Relaxed structures from a DFT study of interstitial H near the interface of amorphous HfO2 on amorphous InGaZn4O7

They can include metastable forms and reference structures, such as a clean host or a free molecule. Learned potentials proposed many of the starting structures, and made any amorphous part.

A periodic cell (Ga22HHf80In22O314Zn88, net moment 1 μB), relaxed in HSE06:
527
Lattice="11 11 0 -11 11 0 0 0 26.5684" pbc="T T T"
O -6.6 8.611 0.069
O 4.37 8.558 0.12
O -0.052 7.099 0.54
O 2.94 6.417 0.597
O -0.07 18.098 0.554
O 2.933 17.469 0.66
In 1.497 2.525 0.816
In 1.46 13.504 0.845
O 6.74 8.934 0.942
O -4.241 8.972 0.918
O -1.289 9.48 0.891
O -1.295 20.493 0.888
Zn 0.154 10.778 1.047
Zn -3.673 7.106 1.11
Zn -3.659 18.082 1.11
Zn 0.129 21.8 1.056
O -4.838 5.542 1.331
O -9.117 9.993 1.345
O -4.839 16.53 1.315
O 1.235 4.469 1.421
Zn 2.846 8.332 1.414
Zn -8.134 8.378 1.393
Zn 5.897 12.746 1.427
Zn -5.095 12.788 1.409
O 1.841 9.927 1.488
O 5.132 10.94 1.532
O -5.835 10.976 1.495
O 1.289 15.466 1.453
In -3.018 10.501 1.572
In 7.959 10.469 1.592
O -0.131 1.586 2.007
Zn 4.411 6.02 1.956
O -0.138 12.572 2.018
Zn 4.411 17.025 1.97
Zn -7.678 11.073 2.123
Zn -0.83 7.903 2.187
Zn 3.29 11.039 2.169
Zn -0.844 18.903 2.185
O -3.178 12.421 2.289
O 7.819 12.401 2.296
O -8.37 12.873 2.44
Zn 5.507 9.12 2.531
Zn -5.475 9.166 2.502
O 2.614 12.854 2.469
O -5.579 14.2 2.608
O 5.388 14.206 2.571
O -2.122 4.099 2.689
Zn -4.099 4.346 2.709
O -2.103 15.113 2.691
Zn -4.083 15.364 2.707
Ga -1.702 2.34 2.762
O -2.576 7.229 2.777
O -6.786 7.823 2.844
Ga -1.698 13.352 2.766
O -2.576 18.227 2.793
O 4.189 7.785 2.869
Zn 1.46 5.159 3.167
Zn 1.476 16.168 3.198
O 3.442 5.397 3.58
O 0.108 6.497 3.65
O 7.027 9.931 3.588
O -3.964 9.954 3.577
O 3.457 16.426 3.615
Zn 0.985 1.841 3.697
Zn 0.982 12.843 3.723
In -7.262 14.208 3.723
In 3.734 14.198 3.728
O 0.117 17.495 3.666
O -0.755 9.16 3.927
O -0.735 20.162 3.917
O -7.028 10.581 3.985
O 3.961 10.575 4.027
In -1.969 5.688 4.115
In -1.958 16.691 4.133
O 1.719 3.522 4.401
Zn -2.796 8.66 4.411
Zn 8.208 8.663 4.444
Zn -5.233 11.234 4.397
Zn 5.759 11.194 4.42
O 1.732 14.53 4.427
O -1.041 1.864 4.497
O -1.038 12.875 4.502
O -3.922 4.869 4.625
Ga 3.584 7.014 4.614
O 2.172 8.348 4.59
O -3.91 15.872 4.627
Ga 3.629 18.067 4.575
O 2.188 19.352 4.59
Zn -0.867 10.936 4.729
Zn 10.138 10.931 4.73
Ga 0.392 7.939 4.774
Ga 0.401 18.941 4.778
O -5.998 13.079 5.046
O 5.011 13.07 5.042
O -9.721 11.306 5.082
O 1.261 11.298 5.104
Ga -8.261 10.036 5.168
Ga 2.718 10.019 5.186
Zn -4.636 14.361 5.504
Zn 6.361 14.356 5.502
O -2.727 7.183 5.658
O -5.946 7.401 5.679
O 5.033 7.379 5.693
O -2.724 18.18 5.678
O -0.965 4.95 5.845
Zn 1.04 4.676 5.879
Zn 1.046 15.677 5.913
O -0.957 15.951 5.866
Zn -1.438 3.049 6.091
Zn -4.486 6.142 6.081
O -2.108 10.424 6.12
O 8.888 10.402 6.107
Zn -1.433 14.054 6.105
Zn -4.485 17.145 6.078
O 2.383 6.079 6.199
O 2.363 17.08 6.295
O 5.987 10.828 6.407
O -4.997 10.865 6.386
Ga 1.188 1.347 6.639
O 0.083 7.931 6.581
O 0.072 18.93 6.577
Ga 1.185 12.335 6.663
O -3.231 13.422 6.744
O 7.762 13.408 6.731
Zn 5.301 8.937 6.836
Zn -5.644 8.991 6.755
Zn -6.328 12.33 6.788
Zn 4.668 12.306 6.778
O 0.466 2.993 6.906
O -7.692 9.518 6.879
O 3.263 9.482 6.901
Ga 7.669 11.492 6.937
O 0.472 13.985 6.929
O -5.64 15.508 6.894
O 5.35 15.514 6.897
Ga -3.321 11.515 6.951
In -1.545 6.565 7.305
In -1.54 17.559 7.331
Zn -0.825 9.568 7.359
O -8.15 12.133 7.398
O 2.853 12.106 7.403
Zn -0.824 20.564 7.371
Zn 3.709 5.322 7.453
Zn 2.004 7.68 7.544
Zn 3.695 16.297 7.502
Zn 1.974 18.646 7.563
O 0.116 0.292 7.7
O 0.105 11.293 7.728
O -3.372 5.531 7.983
O -3.37 16.534 7.997
O -4.667 8.349 8.359
O 6.271 8.336 8.436
In -4.43 14.687 8.449
In 6.565 14.667 8.428
Ga -8.328 10.466 8.472
Ga 2.668 10.455 8.5
O -5.771 13.046 8.527
O 5.232 13.02 8.519
Zn 0.635 3.893 8.706
O -0.309 5.593 8.701
O -1.635 8.398 8.739
O 7.702 11.25 8.743
Zn 0.649 14.891 8.726
O -0.312 16.578 8.737
O 3.489 6.889 8.755
O -3.319 11.265 8.76
O -1.616 19.386 8.751
O 1.47 20.09 8.834
O 2.598 4.16 8.896
O 1.454 9.097 8.872
O 2.616 15.153 8.918
O 3.494 17.902 8.865
Zn -7.693 13.372 9.23
Zn 3.328 13.362 9.235
Ga 0.262 0.924 9.434
Zn -6.368 8.364 9.473
Ga 0.254 11.93 9.458
In -4.253 6.468 9.607
O 4.185 10.243 9.637
O -6.798 10.264 9.603
Zn -5.246 11.544 9.608
Zn 5.748 11.501 9.594
In -4.25 17.498 9.612
Zn 4.567 8.309 9.686
O -0.307 2.59 9.797
In 7.717 9.347 9.835
In -3.321 9.351 9.819
O -8.94 11.779 9.825
O 2.057 11.803 9.83
O -0.299 13.601 9.827
O -5.639 15.942 10.049
O 5.355 15.913 10.039
In -0.12 8.954 10.259
In -0.055 19.932 10.285
In 3.308 5.558 10.402
Ga -0.713 5.955 10.427
O -0.895 10.894 10.391
O 10.146 10.866 10.37
Zn 8.26 12.366 10.392
O -3.648 14.133 10.423
O 7.369 14.142 10.38
Zn -2.751 12.362 10.458
In 3.311 16.53 10.464
Ga -0.71 16.927 10.472
O -2.554 6.144 10.862
O -4.935 7.99 10.854
O 6.253 8.04 10.946
O -2.554 17.117 10.873
O 0.49 7.172 11.074
O -4.101 10.996 11.106
O 6.92 11.003 11.081
O -6.973 13.144 11.076
O 4.071 13.118 11.083
O 0.554 18.124 11.064
Zn -5.455 14.38 11.381
Zn 5.584 14.372 11.38
O -2.074 8.879 11.49
In -7.634 11.009 11.547
O -2.003 19.879 11.502
Zn -2.527 4.281 11.571
O -0.518 4.584 11.648
O 3.748 7.343 11.557
In 3.337 11.036 11.561
Zn -2.576 15.281 11.65
O -0.568 15.565 11.723
Zn -0.226 2.647 11.767
Zn -0.241 13.635 11.786
O -9.371 9.837 11.937
O 1.588 9.936 11.983
O 2.429 4.75 12.12
Zn 2.042 8.078 12.095
O 2.32 15.637 12.094
O 3.722 17.931 12.087
Zn 9.476 10.649 12.233
O 9.075 12.614 12.224
Zn 2.066 18.986 12.185
Zn -1.554 10.621 12.261
O -1.915 12.599 12.307
Zn 2.694 2.711 12.434
Zn 2.742 13.713 12.421
Zn -2.741 18.402 12.512
Zn -2.641 7.381 12.569
Ga -5.81 7.957 12.576
Ga 5.176 8.019 12.577
O -6.245 9.743 12.587
O 4.735 9.812 12.61
Zn 6.396 10.815 12.929
O 0.992 1.893 13.006
Zn 0.641 5.504 13.002
Zn -4.598 10.799 12.976
O 1.022 12.886 13.006
Zn 0.596 16.455 13.057
O -5.833 15.01 13.205
O 5.177 15.052 13.187
O 6.499 7.017 13.435
O -4.424 7.052 13.423
O -2.775 4.119 13.484
O -7.228 11.924 13.467
O 3.69 11.963 13.524
O -2.8 15.102 13.576
Zn 3.522 16.149 13.638
O 1.484 7.203 13.708
Zn -9.917 10.918 13.671
Zn 1.049 10.892 13.745
O 6.513 12.645 13.738
Zn 3.488 4.973 13.785
O -4.449 12.622 13.82
Ga 8.24 13.295 13.774
O 1.391 18.132 13.789
O -1.444 6.659 13.944
O -0.775 9.958 13.884
Ga -2.72 13.269 13.882
O -1.475 17.691 13.866
O -0.784 20.98 13.888
Zn -4.431 5.109 13.952
Zn -4.49 16.073 14.023
O -3.763 9.594 14.312
O 7.155 9.598 14.281
Zn -0.26 19.132 14.295
O 2.927 3.163 14.391
Zn -0.223 8.098 14.368
O 2.981 14.25 14.412
O 0.025 4.384 14.519
Zn -6.89 10.267 14.609
Zn 4.053 10.272 14.614
O -0.035 15.316 14.645
O -6.459 8.212 14.739
O 4.503 8.209 14.68
Hf -6.208 13.241 14.7
Hf 4.814 13.263 14.688
O -8.771 9.72 14.86
O 2.15 9.738 14.976
O 9.262 12.449 15.028
Hf 1.158 13.734 14.992
Hf 1.052 2.739 15.154
O -1.657 12.541 15.191
Hf 8.743 10.345 15.341
Hf -1.685 16.304 15.342
Hf -1.632 5.202 15.389
Hf 2.551 7.707 15.429
Hf -2.178 10.268 15.432
Hf 2.595 18.748 15.411
O 3.14 5.778 15.492
Hf -4.42 7.871 15.518
Hf 6.517 7.859 15.506
O -9.991 11.808 15.511
O 3.115 16.788 15.463
O -3.661 5.922 15.609
O -3.694 16.926 15.628
O 0.999 11.917 15.659
O -6.182 11.704 16.037
O -5.817 14.809 16.047
O -2.894 3.702 16.065
O 4.806 11.733 16.054
O 5.141 14.804 16.054
O 0.621 19.095 16.146
O -2.509 19.374 16.103
O 0.633 7.608 16.157
O -2.483 8.318 16.177
O -2.738 14.798 16.245
O -0.591 9.835 16.552
O -3.375 11.437 16.58
O 7.571 11.517 16.567
O -0.817 21.147 16.71
O -0.296 2.994 16.831
O 2.186 3.237 16.792
Hf -9.711 10.27 16.804
O 1.853 14.373 16.813
Hf 1.38 10.353 16.944
O -5.586 6.582 16.991
O 5.4 6.579 17.007
O -5.083 9.115 17.006
O 5.892 9.131 16.981
Hf 8.865 13.09 17.051
Hf 3.411 15.676 17.145
O -1.132 17.08 17.125
Hf 3.534 4.683 17.188
O -8.098 8.766 17.188
O 2.892 8.78 17.215
Hf -2.206 13.086 17.206
Hf -4.39 4.798 17.297
O -1.253 5.832 17.306
Hf -4.322 15.726 17.387
Hf -0.929 19.098 17.468
Hf -0.773 7.924 17.564
Hf -5.099 11.086 17.666
Hf 5.89 11.099 17.675
O -9.076 11.698 18.028
O 2.048 11.78 18.12
O -0.727 14.529 18.087
Hf -6.49 7.967 18.154
Hf 4.512 7.953 18.169
O -0.783 12.009 18.23
O -3.701 13.855 18.321
Hf 1.029 2.355 18.393
O 3.064 6.286 18.393
O 3.025 17.254 18.359
O -0.862 1.188 18.458
O -3.209 3.316 18.461
Hf 0.953 13.354 18.51
O 4.959 15.271 18.476
O -5.987 15.297 18.559
O 0.358 9.488 18.659
O 0.315 20.419 18.651
O -3.47 6 18.827
O -3.264 16.863 18.753
O -2.184 8.664 18.934
O -6.262 9.913 18.932
O -2.271 19.721 18.929
O 4.767 9.91 18.955
O -3.476 11.278 19.029
H -1.084 2.669 19.1
O 2.446 3.827 19.134
O 7.537 11.436 19.063
O -5.88 12.5 19.211
O 5.178 12.539 19.201
O 2.366 14.831 19.197
Hf -1.397 16.138 19.203
Hf -1.859 4.869 19.337
O 0.475 7.075 19.316
O 0.312 17.865 19.349
Hf -1.592 10.612 19.551
Hf 9.355 10.648 19.637
O -5.407 7.5 19.844
O 5.649 7.456 19.83
Hf 1.815 5.687 20.028
Hf -6.782 14.219 20.098
Hf 4.234 14.248 20.066
Hf 1.863 16.689 20.109
O 0.029 4.493 20.152
Hf -3.342 7.661 20.233
Hf 7.678 7.698 20.304
Hf -3.757 12.993 20.309
O 0.838 1.912 20.437
Hf 1.103 8.788 20.389
O -2.327 14.666 20.388
Hf 1.069 19.78 20.367
Hf 4.377 10.985 20.548
O 0.655 13.021 20.504
Hf 7.258 12.985 20.544
O -8.564 10.291 20.581
O 2.433 10.345 20.588
Hf -6.603 10.965 20.556
O -0.025 15.683 20.737
O 2.725 18.558 20.701
O 2.729 7.56 20.798
O -1.972 12.149 20.81
O -2.41 3.694 20.852
O -1.974 6.358 20.894
O 9.094 12.219 20.936
O -0.104 10.364 21.049
O -1.993 17.425 20.957
O -5.077 14.405 21.118
O 5.909 14.49 21.099
O -0.103 21.331 21.079
O 3.507 4.942 21.223
O -7.576 12.645 21.245
O 3.375 12.692 21.161
O 3.557 15.973 21.211
O -2.618 9.516 21.3
O 8.367 9.555 21.291
O -4.791 11.506 21.412
O 6.163 11.48 21.445
Hf -0.664 2.801 21.485
Hf -0.962 13.759 21.557
Hf -6.323 7.388 21.682
Hf 4.708 7.371 21.669
Hf 1.605 11.756 21.833
O -6.243 9.445 21.893
O 4.711 9.438 21.882
Hf -9.349 11.693 21.869
O -4.259 7.937 22.136
O -0.03 7.995 22.053
O -0.017 18.996 22.078
O 6.731 8.002 22.168
O 1.248 5.847 22.255
O 1.406 16.917 22.349
Hf -0.773 16.903 22.501
O 5.813 5.878 22.6
Hf -4.332 10.002 22.642
O -5.337 5.895 22.689
Hf -0.989 6.119 22.693
O -3.144 13.516 22.667
O 1.543 3.134 22.796
Hf -1.048 9.832 22.824
Hf 6.556 10.02 22.772
O 7.463 13.328 22.77
O -0.141 1.16 22.902
O -0.148 12.145 22.941
O 1.725 14.176 22.939
Hf -1.123 20.869 22.861
O 1.563 9.696 23.002
Hf -4.493 15.043 22.982
Hf 6.488 15.063 23.022
O -0.772 4.081 23.077
Hf 2.785 4.563 23.086
O -9.313 9.732 23.064
Hf 2.922 15.622 23.138
O -0.682 14.94 23.197
O 3.618 7.267 23.361
Hf 1.607 7.65 23.381
O 3.579 18.35 23.406
O -2.842 5.465 23.483
O -2.708 16.453 23.478
Hf 1.555 18.717 23.46
O -2.683 10.79 23.597
O 8.261 10.833 23.615
O -6.463 14.489 23.589
O -2.029 8.019 23.662
O 4.595 14.457 23.663
O 2.399 11.932 23.771
O -8.655 12.003 23.843
O -2.134 19.228 23.767
Hf -3.955 7.085 24.112
Hf -3.876 18.055 24.087
O -5.263 11.649 24.24
O 5.686 11.5 24.266
Hf 0.506 2.393 24.496
O 0.016 6.731 24.521
O 6.042 8.84 24.523
O -4.841 8.939 24.472
Hf 0.517 13.446 24.499
O -0.031 17.713 24.485
Hf -3.234 12.468 24.614
Hf 7.679 12.472 24.673
O 2.423 5.678 24.762
O -0.27 9.679 24.766
Hf -6.925 12.882 24.843
O -0.225 20.686 24.75
Zn -1.87 4.068 24.858
Hf 4.038 12.838 24.873
Zn -1.881 15.113 24.879
O 2.463 16.637 24.855
O -1.483 2.06 25.024
Hf 1.819 10.392 24.985
O -3.862 14.517 24.962
O 7.197 14.571 25.021
Hf -9.142 10.405 25.061
O -1.464 13.099 25.104
O 5.611 6.075 25.228
O 2.155 8.38 25.22
O -5.409 6.111 25.283
O 2.097 19.368 25.319
Hf 3.917 7.112 25.442
O 2.362 2.965 25.513
Hf -7.12 7.122 25.479
O 2.384 13.873 25.583
Hf -1.142 19.094 25.641
O -0.04 4.096 25.662
Hf -1.134 8.093 25.665
O -0.017 15.094 25.733
O -7.312 11.026 25.753
O 3.628 10.993 25.791
O -2.835 7.077 25.903
O -2.812 18.019 25.912
Hf -5.422 10.188 26.047
O 0.81 11.864 26.039
O 0.812 0.901 26.053
Hf 5.524 10.137 26.091
Hf 1.078 5.628 26.339
O -3.71 11.388 26.311
O 7.236 11.35 26.347
Zn -5.106 15.382 26.264
Zn 5.912 15.375 26.298
O -5.967 13.623 26.405
O 5.123 13.562 26.366
Hf 1.075 16.636 26.388
